Relaxed point defects in NbS3 (P-1)

Each is one defect in a periodic cell, named by the atoms that it adds and removes. Nearby atoms may have rearranged, and its site needn't be the most stable one. Unless it was free, the lattice is the bulk crystal's, which may come from another functional.

One interstitial Se atom (Nb16S48Se, charge -2), loosely relaxed in r2SCAN+rVV10:
65
Lattice="-1.1456 6.7321 9.1206 -1.143 -6.777 9.1034 9.9891 6.7526 0.0023" pbc="T T T"
S 4.666 2.558 1.73
S 9.343 5.879 1.754
Nb 0.698 0.684 3.053
Nb 5.688 4.408 3.236
S 3.203 0.808 4.01
S 8.134 7.6 4.027
S 3.161 4.296 4.178
S 8.124 4.253 4.201
S 0.676 -0.796 5.046
S 0.661 2.453 4.982
S 5.656 2.499 4.999
S 5.673 6.003 5.152
Nb 3.167 2.383 5.916
Nb 8.126 2.387 5.933
Nb 3.16 -0.638 5.982
Nb 3.199 6.123 5.969
Nb 8.171 6.099 5.969
Nb 8.151 9.13 5.953
S -0.805 -2.538 7.417
S 2.177 -2.537 7.435
S 4.181 4.221 7.442
S 2.177 4.253 7.39
S -0.814 4.223 7.468
S 7.177 4.243 7.488
S 7.171 10.962 7.529
S -0.816 0.878 7.691
S 2.154 0.907 7.704
S 4.163 0.901 7.691
S 7.158 0.906 7.75
S 7.163 7.612 7.709
S 4.113 7.703 7.726
S 1.001 4.71 10.229
Se 1.069 6.889 10.17
S 3.658 5.896 10.521
S 0.523 -0.916 10.637
S 3.52 -0.896 10.582
S 5.615 -0.894 10.586
S 8.5 5.827 10.565
S 5.697 5.861 10.708
S 0.508 -4.033 10.839
S 0.482 2.275 10.792
S 5.531 2.544 10.802
S 3.52 2.577 10.834
S 8.492 2.557 10.761
S 8.469 9.241 10.762
S 5.531 9.296 10.808
Nb -0.423 4.344 12.186
Nb -0.547 0.605 12.303
Nb 4.545 0.655 12.253
Nb 4.549 7.413 12.293
Nb -0.535 -2.365 12.387
Nb 4.544 4.393 12.36
S 2.019 0.773 13.08
S 7.004 7.524 13.157
S 2.061 4.305 13.267
S 7.007 4.269 13.329
S -0.477 2.497 14.054
S 4.529 2.469 14.096
S -0.472 -0.79 14.316
S 4.521 5.975 14.297
Nb 2.056 2.396 14.965
Nb 6.996 6.083 15.149
S 3.038 4.218 16.543
S 0.975 0.94 16.615
S -1.973 0.894 16.809

One interstitial Se atom (Nb16S48Se), loosely relaxed in r2SCAN+rVV10:
65
Lattice="-1.1456 6.7321 9.1206 -1.143 -6.777 9.1034 9.9891 6.7526 0.0023" pbc="T T T"
S 9.606 5.842 1.487
Se 4.363 2.55 1.673
Nb 0.615 0.657 3.165
Nb 5.665 4.374 3.31
S 3.125 0.814 3.974
S 8.127 7.509 4.056
S 3.131 4.233 4.165
S 8.163 4.301 4.272
S 5.632 2.447 5.044
S 0.634 2.461 5.007
S 0.639 -0.781 5.167
S 5.632 5.964 5.199
Nb 3.126 2.355 5.942
Nb 3.118 -0.654 5.963
Nb 8.135 2.351 5.974
Nb 3.099 6.037 5.986
Nb 8.128 9.109 5.966
Nb 8.143 6.089 6.065
S 2.139 -2.554 7.448
S -0.836 -2.569 7.492
S -0.863 4.179 7.518
S 2.118 4.17 7.49
S 4.126 4.18 7.467
S 7.146 4.197 7.521
S 7.117 10.936 7.503
S 4.189 7.548 7.568
S -0.823 0.893 7.727
S 2.159 0.855 7.738
S 4.165 0.851 7.671
S 7.184 0.868 7.797
S 2.192 7.601 7.76
S 7.157 7.64 7.786
S 5.083 9.597 9.516
S 0.483 -0.929 10.562
S 3.509 -0.936 10.629
S 5.513 -0.926 10.62
S 0.478 5.838 10.577
S 3.476 5.824 10.625
S 8.465 5.823 10.6
S 5.481 5.858 10.556
S 0.37 -4.243 10.707
S 3.489 2.508 10.841
S 5.491 2.508 10.808
S 8.534 9.264 10.828
S 0.58 2.514 10.869
S 8.357 2.513 10.913
S 5.957 9.234 11.343
Nb -0.499 0.622 12.281
Nb 4.505 0.631 12.301
Nb 4.504 7.363 12.311
Nb -0.515 -2.416 12.353
Nb -0.497 4.345 12.367
Nb 4.511 4.343 12.363
S 1.99 0.712 13.107
S 7.015 7.451 13.194
S 1.991 4.25 13.287
S 6.984 4.246 13.327
S -0.516 2.431 14.115
S 4.488 2.439 14.111
S -0.517 -0.828 14.283
S 4.494 5.935 14.292
Nb 1.963 2.307 15.009
Nb 6.994 6.045 15.177
S 2.993 4.182 16.412
S -1.944 0.851 16.819

One interstitial Se atom (Nb16S48Se, charge -1, atomic moments summing to 0.9 μB), loosely relaxed in r2SCAN+rVV10:
65
Lattice="-1.1456 6.7321 9.1206 -1.143 -6.777 9.1034 9.9891 6.7526 0.0023" pbc="T T T"
S 4.666 2.557 1.724
S 9.358 5.877 1.809
Nb 0.673 0.778 3.047
Nb 5.687 4.403 3.234
S 3.189 0.83 4.008
S 8.138 7.611 4.022
S 8.131 4.239 4.198
S 3.163 4.297 4.179
S 0.681 -0.792 5.013
S 0.662 2.47 5.008
S 5.657 2.496 4.998
S 5.68 5.999 5.148
Nb 3.174 2.388 5.923
Nb 8.124 2.381 5.938
Nb 3.158 -0.637 5.974
Nb 3.204 6.123 5.976
Nb 8.174 6.096 5.958
Nb 8.146 9.133 5.957
S -0.802 -2.537 7.414
S 2.174 -2.532 7.431
S 4.191 4.222 7.444
S 2.186 4.254 7.402
S -0.821 4.223 7.477
S 7.18 4.242 7.481
S 7.163 10.963 7.526
S -0.808 0.872 7.677
S 2.157 0.905 7.703
S 4.166 0.895 7.686
S 7.17 7.604 7.704
S 4.13 7.701 7.726
S 7.157 0.898 7.754
S 0.984 4.707 10.229
Se 1.045 6.886 10.203
S 3.664 5.884 10.514
S 3.525 -0.9 10.569
S 5.604 -0.896 10.589
S 8.505 5.832 10.574
S 0.528 -0.908 10.655
S 8.484 2.592 10.743
S 5.692 5.861 10.698
S 8.468 9.225 10.745
S 0.506 -4.005 10.81
S 0.485 2.256 10.782
S 5.525 2.54 10.795
S 3.516 2.573 10.83
S 5.529 9.295 10.804
Nb -0.421 4.28 12.178
Nb -0.547 0.611 12.312
Nb 4.539 0.655 12.251
Nb 4.546 7.412 12.287
Nb -0.531 -2.365 12.398
Nb 4.545 4.387 12.355
S 2.02 0.774 13.086
S 7.003 7.523 13.155
S 2.056 4.293 13.264
S 7.009 4.265 13.327
S -0.477 2.493 14.071
S 4.528 2.468 14.096
S -0.466 -0.788 14.323
S 4.514 5.973 14.288
Nb 2.058 2.392 14.975
Nb 6.995 6.081 15.149
S 3.033 4.221 16.538
S 0.989 0.931 16.64
S -1.972 0.888 16.812

One interstitial Se atom (Nb16S48Se), loosely relaxed in HSE06:
65
Lattice="-1.1456 6.7321 9.1206 -1.143 -6.777 9.1034 9.9891 6.7526 0.0023" pbc="T T T"
S 9.615 5.84 1.519
Se 4.376 2.545 1.686
Nb 0.617 0.646 3.185
Nb 5.65 4.375 3.321
S 3.123 0.802 3.985
S 8.129 7.504 4.06
S 3.128 4.241 4.181
S 8.155 4.308 4.274
S 5.629 2.44 5.027
S 0.636 2.456 4.995
S 0.638 -0.78 5.167
S 5.631 5.966 5.193
Nb 8.135 2.346 5.943
Nb 3.129 2.351 5.922
Nb 8.134 9.108 5.946
Nb 3.119 -0.658 5.953
Nb 3.101 6.052 5.969
Nb 8.144 6.093 6.048
S -0.841 -2.572 7.438
S 2.153 -2.56 7.402
S 2.128 4.175 7.432
S 4.12 4.184 7.413
S -0.864 4.182 7.464
S 7.156 4.193 7.462
S 4.182 7.56 7.543
S 7.132 10.939 7.452
S 4.154 0.852 7.632
S -0.829 0.895 7.687
S 2.164 0.859 7.693
S 2.2 7.608 7.721
S 7.168 7.642 7.743
S 7.19 0.874 7.751
S 5.068 9.574 9.563
S 0.476 -0.933 10.604
S 0.471 5.836 10.618
S 8.474 5.822 10.633
S 5.473 5.852 10.601
S 3.52 -0.939 10.663
S 5.507 -0.932 10.661
S 3.484 5.817 10.664
S 0.363 -4.24 10.771
S 0.564 2.514 10.92
S 3.498 2.509 10.899
S 5.487 2.508 10.869
S 8.541 9.265 10.877
S 8.368 2.514 10.969
S 5.939 9.24 11.374
Nb -0.499 0.614 12.299
Nb 4.507 0.622 12.32
Nb 4.49 7.359 12.321
Nb -0.517 -2.406 12.378
Nb 4.513 4.348 12.389
Nb -0.5 4.353 12.389
S 1.99 0.71 13.109
S 7.008 7.447 13.184
S 1.99 4.254 13.298
S 6.987 4.256 13.339
S -0.514 2.425 14.102
S 4.491 2.434 14.102
S -0.518 -0.819 14.282
S 4.493 5.941 14.289
Nb 1.97 2.308 14.992
Nb 6.996 6.052 15.16
S 2.993 4.18 16.378
S -1.953 0.856 16.783

One interstitial Se atom (Nb16S48Se, charge -1, atomic moments summing to 0.8 μB), loosely relaxed in HSE06:
65
Lattice="-1.1456 6.7321 9.1206 -1.143 -6.777 9.1034 9.9891 6.7526 0.0023" pbc="T T T"
S 4.674 2.556 1.779
S 9.368 5.874 1.849
Nb 0.685 0.768 3.053
Nb 5.684 4.407 3.259
S 3.189 0.824 4.008
S 8.144 7.609 4.02
S 8.133 4.244 4.207
S 3.162 4.304 4.191
S 0.683 -0.788 5.009
S 0.661 2.461 4.99
S 5.656 2.488 4.987
S 5.681 6.005 5.147
Nb 3.175 2.384 5.904
Nb 8.124 2.376 5.916
Nb 8.175 6.103 5.94
Nb 8.148 9.128 5.937
Nb 3.158 -0.631 5.958
Nb 3.204 6.131 5.964
S -0.811 -2.537 7.359
S 2.18 -2.535 7.374
S -0.832 4.223 7.423
S 4.182 4.222 7.393
S 7.186 4.242 7.423
S 2.193 4.253 7.353
S 7.167 10.962 7.468
S -0.818 0.874 7.642
S 2.163 0.909 7.66
S 4.156 0.897 7.651
S 7.161 0.904 7.709
S 7.176 7.608 7.664
S 4.121 7.703 7.694
Se 1.03 6.879 10.203
S 0.981 4.713 10.259
S 3.675 5.88 10.549
S 3.538 -0.9 10.604
S 5.591 -0.898 10.632
S 8.516 5.83 10.605
S 0.52 -0.911 10.695
S 5.681 5.858 10.738
S 0.481 2.259 10.839
S 5.519 2.544 10.849
S 8.495 2.593 10.8
S 8.481 9.226 10.796
S 0.5 -4.007 10.87
S 3.526 2.575 10.884
S 5.521 9.296 10.86
Nb -0.413 4.284 12.194
Nb -0.549 0.602 12.329
Nb 4.54 0.653 12.271
Nb 4.545 7.405 12.305
Nb -0.534 -2.355 12.417
Nb 4.545 4.392 12.379
S 2.02 0.768 13.085
S 7 7.518 13.156
S 2.058 4.297 13.278
S 7.008 4.272 13.338
S -0.477 2.485 14.058
S 4.529 2.462 14.086
S -0.466 -0.784 14.325
S 4.513 5.978 14.287
Nb 2.06 2.382 14.957
Nb 6.994 6.087 15.132
S 3.025 4.22 16.483
S 0.996 0.933 16.614
S -1.985 0.892 16.775

One interstitial Se atom (Nb16S48Se, charge -2), loosely relaxed in HSE06:
65
Lattice="-1.1456 6.7321 9.1206 -1.143 -6.777 9.1034 9.9891 6.7526 0.0023" pbc="T T T"
S 4.674 2.557 1.784
S 9.35 5.878 1.795
Nb 0.704 0.678 3.058
Nb 5.687 4.411 3.261
S 3.203 0.8 4.01
S 8.136 7.596 4.028
S 3.16 4.302 4.189
S 8.124 4.258 4.212
S 0.677 -0.79 5.039
S 0.66 2.445 4.967
S 5.655 2.491 4.989
S 5.673 6.008 5.152
Nb 3.167 2.379 5.896
Nb 8.128 2.379 5.912
Nb 8.153 9.125 5.935
Nb 3.161 -0.634 5.966
Nb 3.198 6.132 5.957
Nb 8.173 6.107 5.953
S 2.183 4.252 7.34
S -0.815 -2.539 7.363
S 2.184 -2.541 7.378
S -0.824 4.224 7.414
S 4.172 4.22 7.39
S 7.182 4.241 7.431
S 7.176 10.962 7.471
S -0.827 0.88 7.658
S 2.161 0.91 7.66
S 4.154 0.903 7.654
S 7.163 0.909 7.707
S 7.169 7.616 7.669
S 4.102 7.705 7.698
Se 1.055 6.881 10.17
S 1 4.719 10.257
S 3.533 -0.897 10.618
S 5.604 -0.897 10.631
S 8.51 5.827 10.598
S 3.67 5.889 10.555
S 0.516 -0.916 10.679
S 5.685 5.857 10.747
S 0.478 2.281 10.846
S 8.503 2.56 10.81
S 8.48 9.245 10.807
S 0.504 -4.034 10.895
S 5.525 2.546 10.856
S 3.529 2.578 10.888
S 5.523 9.297 10.864
Nb -0.417 4.352 12.202
Nb -0.55 0.605 12.316
Nb 4.544 0.651 12.274
Nb 4.548 7.404 12.31
Nb -0.537 -2.361 12.405
Nb 4.545 4.397 12.384
S 2.019 0.769 13.08
S 7.002 7.52 13.156
S 2.066 4.308 13.281
S 7.007 4.274 13.34
S -0.477 2.491 14.043
S 4.53 2.462 14.088
S -0.471 -0.784 14.313
S 4.521 5.979 14.295
Nb 2.058 2.384 14.948
Nb 6.996 6.091 15.132
S 3.03 4.216 16.489
S 0.981 0.94 16.589
S -1.985 0.897 16.775
